Relaxed crystal structures

Ca(IO3)2 (P21), relaxed in BEEF-vdW:
{"group": "P2_1", "cell": {"a": 6.001, "b": 5.556, "c": 10.275, "beta": 90.76}, "sites": [["Ca", "2a", 0.2259, 0.99, 0.2439], ["I", "2a", 0.2675, 0.583, 0.5661], ["I", "2a", 0.2779, 0.0972, 0.8954], ["O", "2a", 0.9939, 0.222, 0.384], ["O", "2a", 0.1145, 0.2728, 0.7781], ["O", "2a", 0.163, 0.2027, 0.0484], ["O", "2a", 0.3394, 0.769, 0.4267], ["O", "2a", 0.4575, 0.7582, 0.1047], ["O", "2a", 0.4577, 0.7145, 0.6869]]}

KIO3 (Cm), relaxed in r2SCAN:
{"group": "Cm", "cell": {"a": 8.875, "b": 12.63, "c": 7.685, "beta": 124.52}, "sites": [["K", "2a", 0, 0, 0], ["K", "2a", 0.4614, 0, 0.0183], ["K", "4b", 0.219, 0.2605, 0.5265], ["I", "2a", 0.4697, 0, 0.5391], ["I", "2a", 0.9798, 0, 0.5108], ["I", "4b", 0.2285, 0.2559, 0.0281], ["O", "2a", 0.1239, 0, 0.4132], ["O", "2a", 0.6905, 0, 0.5743], ["O", "4b", 0.0035, 0.3898, 0.71], ["O", "4b", 0.0819, 0.1091, 0.6984], ["O", "4b", 0.263, 0.3558, 0.2176], ["O", "4b", 0.3418, 0.1443, 0.2064], ["O", "4b", 0.4044, 0.2924, 0.9877]]}

Sc(IO3)3 (P63), relaxed in BEEF-vdW:
{"group": "P6_3", "cell": {"a": 9.71, "c": 5.561}, "sites": [["Sc", "2b", "1/3", "2/3", 0.073], ["I", "6c", 0.3336, 0.3121, 0.9236], ["O", "6c", 0.221, 0.1744, 0.6898], ["O", "6c", 0.5362, 0.4078, 0.7921], ["O", "6c", 0.2915, 0.4727, 0.8491]]}

Sc(IO3)3 (P63), relaxed in r2SCAN:
{"group": "P6_3", "cell": {"a": 9.659, "c": 5.133}, "sites": [["Sc", "2b", "1/3", "2/3", 0.073], ["I", "6c", 0.325, 0.3099, 0.9241], ["O", "6c", 0.2186, 0.1807, 0.6583], ["O", "6c", 0.5294, 0.4018, 0.7966], ["O", "6c", 0.2908, 0.4732, 0.8355]]}
